Relaxed structures: Pt(111) on KCl(001) (rock salt structure)

The metal film is strained to fit the substrate, and the learned potential PET-MAD placed it. DFT then relaxed the substrate's upper half and the film's two nearest planes, with the rest of the film rigid.

The interface (15 Cl, 15 K and 60 Pt atoms), relaxed in r2SCAN+rVV10:
90
Lattice="4.4089 8.8178 0 -8.8178 4.4089 0 0 0 27.4033" pbc="T T F"
Cl 0 0 5.5
K -2.203 2.204 5.518
Cl -4.409 4.409 5.5
Cl 0 4.409 5.5
K -6.612 6.613 5.518
K -2.203 6.613 5.518
K 2.206 6.613 5.518
Cl -4.409 8.818 5.5
Cl 0 8.818 5.5
K -2.203 11.022 5.518
K 0 0 8.635
Cl -2.204 2.204 8.635
K -4.409 4.409 8.635
K 0 4.409 8.635
Cl -6.613 6.613 8.635
Cl -2.204 6.613 8.635
Cl 2.204 6.613 8.635
K -4.409 8.818 8.635
K 0 8.818 8.635
Cl -2.204 11.022 8.635
Cl -4.419 8.801 11.732
Cl 0.021 8.849 11.728
K -2.168 2.158 11.774
Cl -8.78 4.428 11.763
Cl -0.011 4.388 11.836
K 2.218 6.622 11.779
K -6.633 6.659 11.762
K -2.152 6.676 11.79
K -2.234 10.988 11.791
Cl -4.386 4.451 12.248
Pt -4.419 4.513 14.814
Pt -0.29 0.995 14.895
Pt -7.058 3.645 14.93
Pt 0.299 3.653 14.878
Pt -1.747 5.418 14.94
Pt 0.89 6.297 14.936
Pt -3.811 7.179 14.927
Pt 3.541 7.181 14.933
Pt -1.159 8.066 14.922
Pt -5.866 8.943 14.911
Pt 1.474 8.936 14.914
Pt -3.235 9.81 14.927
Pt -0.583 10.693 14.929
Pt -2.328 2.772 14.954
Pt -6.462 6.302 14.952
Pt -5.653 5.116 17.25
Pt -1.551 1.597 17.276
Pt 1.086 2.489 17.27
Pt -3.625 3.378 17.251
Pt -0.963 4.24 17.276
Pt -8.312 4.254 17.282
Pt 1.683 5.127 17.274
Pt -3.022 6.013 17.273
Pt -0.381 6.891 17.282
Pt -5.085 7.77 17.278
Pt 2.265 7.773 17.277
Pt -2.434 8.654 17.28
Pt 0.216 9.541 17.285
Pt -4.492 10.419 17.283
Pt -1.851 11.296 17.275
Pt -0.78 0.423 19.591
Pt -2.838 2.186 19.591
Pt -0.192 3.068 19.591
Pt -4.895 3.95 19.591
Pt -2.25 4.832 19.591
Pt -6.953 5.713 19.591
Pt 0.396 5.713 19.591
Pt -4.307 6.595 19.591
Pt 3.041 6.595 19.591
Pt -1.662 7.477 19.591
Pt -6.365 8.359 19.591
Pt 0.983 8.359 19.591
Pt -3.72 9.241 19.591
Pt -1.074 10.122 19.591
Pt -3.132 11.886 19.591
Pt 0.298 1.598 21.857
Pt -4.405 2.48 21.857
Pt -1.76 3.362 21.857
Pt -6.463 4.244 21.857
Pt 0.885 4.244 21.857
Pt -3.817 5.126 21.857
Pt -1.172 6.007 21.857
Pt -5.875 6.889 21.857
Pt 1.473 6.889 21.857
Pt -3.23 7.771 21.857
Pt -0.584 8.653 21.857
Pt -5.287 9.534 21.857
Pt 2.061 9.534 21.857
Pt -2.642 10.416 21.857
Pt -4.699 12.18 21.857

The strained film alone (60 Pt atoms), relaxed in r2SCAN+rVV10:
60
Lattice="4.4089 8.8178 0 -8.8178 4.4089 0 0 0 27.4033" pbc="T T F"
Pt -0.253 1.037 14.927
Pt -2.316 2.799 14.923
Pt -7.014 3.683 14.924
Pt 0.33 3.681 14.929
Pt -4.366 4.567 14.926
Pt -1.729 5.443 14.923
Pt -6.426 6.326 14.924
Pt 0.919 6.328 14.924
Pt -3.783 7.211 14.924
Pt 3.565 7.208 14.925
Pt -1.141 8.089 14.925
Pt -5.841 8.971 14.925
Pt 1.507 8.972 14.925
Pt -3.193 9.857 14.924
Pt -0.548 10.736 14.923
Pt -1.553 1.602 17.274
Pt 1.096 2.482 17.273
Pt -3.609 3.366 17.273
Pt -8.312 4.247 17.275
Pt -0.961 4.247 17.275
Pt -5.666 5.128 17.275
Pt 1.681 5.128 17.273
Pt -3.021 6.009 17.273
Pt -0.375 6.893 17.275
Pt -5.077 7.776 17.275
Pt 2.27 7.774 17.274
Pt -2.434 8.655 17.274
Pt 0.212 9.537 17.275
Pt -4.491 10.419 17.274
Pt -1.846 11.299 17.273
Pt -0.78 0.423 19.591
Pt -2.838 2.186 19.591
Pt -0.192 3.068 19.591
Pt -4.895 3.95 19.591
Pt -2.25 4.832 19.591
Pt -6.953 5.713 19.591
Pt 0.396 5.713 19.591
Pt -4.307 6.595 19.591
Pt 3.041 6.595 19.591
Pt -1.662 7.477 19.591
Pt -6.365 8.359 19.591
Pt 0.983 8.359 19.591
Pt -3.72 9.241 19.591
Pt -1.074 10.122 19.591
Pt -3.132 11.886 19.591
Pt 0.298 1.598 21.857
Pt -4.405 2.48 21.857
Pt -1.76 3.362 21.857
Pt -6.463 4.244 21.857
Pt 0.885 4.244 21.857
Pt -3.817 5.126 21.857
Pt -1.172 6.007 21.857
Pt -5.875 6.889 21.857
Pt 1.473 6.889 21.857
Pt -3.23 7.771 21.857
Pt -0.584 8.653 21.857
Pt -5.287 9.534 21.857
Pt 2.061 9.534 21.857
Pt -2.642 10.416 21.857
Pt -4.699 12.18 21.857

The substrate's slab alone (15 Cl and 15 K atoms), relaxed in r2SCAN+rVV10:
30
Lattice="4.4089 8.8178 0 -8.8178 4.4089 0 0 0 27.4033" pbc="T T F"
Cl 0 0 5.5
K -2.203 2.204 5.518
Cl -4.409 4.409 5.5
Cl 0 4.409 5.5
K -6.612 6.613 5.518
K -2.203 6.613 5.518
K 2.206 6.613 5.518
Cl -4.409 8.818 5.5
Cl 0 8.818 5.5
K -2.203 11.022 5.518
K 0 0 8.635
Cl -2.204 2.204 8.635
K -4.409 4.409 8.635
K 0 4.409 8.635
Cl -6.613 6.613 8.635
Cl -2.204 6.613 8.635
Cl 2.204 6.613 8.635
K -4.409 8.818 8.635
K 0 8.818 8.635
Cl -2.204 11.022 8.635
K -2.205 2.204 11.749
K -6.614 6.613 11.749
K -2.205 6.613 11.749
K 2.204 6.613 11.749
K -2.205 11.022 11.749
Cl 0 0 11.773
Cl -4.409 4.409 11.773
Cl 0 4.409 11.773
Cl -4.409 8.818 11.773
Cl 0 8.818 11.773

The strained film alone (60 Pt atoms), relaxed in r2SCAN+rVV10:
60
Lattice="4.4089 8.8178 0 -8.8178 4.4089 0 0 0 27.4033" pbc="T T F"
Pt 0.128 1.275 13.939
Pt -1.93 3.038 13.939
Pt -6.633 3.92 13.939
Pt 0.716 3.92 13.939
Pt -3.987 4.802 13.939
Pt -1.342 5.683 13.939
Pt -6.045 6.565 13.939
Pt 1.303 6.565 13.939
Pt -3.399 7.447 13.939
Pt -0.754 8.329 13.939
Pt -5.457 9.211 13.939
Pt 1.891 9.211 13.939
Pt -2.812 10.092 13.939
Pt -0.166 10.974 13.939
Pt -4.869 11.856 13.939
Pt -1.433 1.566 16.244
Pt 1.212 2.448 16.244
Pt -3.491 3.329 16.244
Pt -8.193 4.211 16.244
Pt -0.845 4.211 16.244
Pt -5.548 5.093 16.244
Pt 1.8 5.093 16.244
Pt -2.903 5.975 16.244
Pt -0.257 6.857 16.244
Pt -4.96 7.738 16.244
Pt 2.388 7.738 16.244
Pt -2.315 8.62 16.244
Pt 0.331 9.502 16.244
Pt -4.372 10.384 16.244
Pt -1.727 11.265 16.244
Pt -2.994 1.861 18.531
Pt -0.348 2.743 18.531
Pt -5.051 3.625 18.531
Pt -2.406 4.506 18.531
Pt -7.109 5.388 18.531
Pt 0.24 5.388 18.531
Pt -4.463 6.27 18.531
Pt 2.885 6.27 18.531
Pt -1.818 7.152 18.531
Pt -6.521 8.034 18.531
Pt 0.827 8.034 18.531
Pt -3.875 8.915 18.531
Pt 3.473 8.915 18.531
Pt -1.23 9.797 18.531
Pt -3.288 11.561 18.531
Pt 0.142 1.273 20.797
Pt -1.916 3.037 20.797
Pt -6.619 3.919 20.797
Pt 0.729 3.918 20.797
Pt -3.973 4.8 20.797
Pt -1.328 5.682 20.797
Pt -6.031 6.564 20.797
Pt 1.317 6.564 20.797
Pt -3.386 7.446 20.797
Pt -0.74 8.327 20.797
Pt -5.443 9.209 20.797
Pt 1.905 9.209 20.797
Pt -2.798 10.091 20.797
Pt -0.152 10.973 20.797
Pt -4.855 11.855 20.797
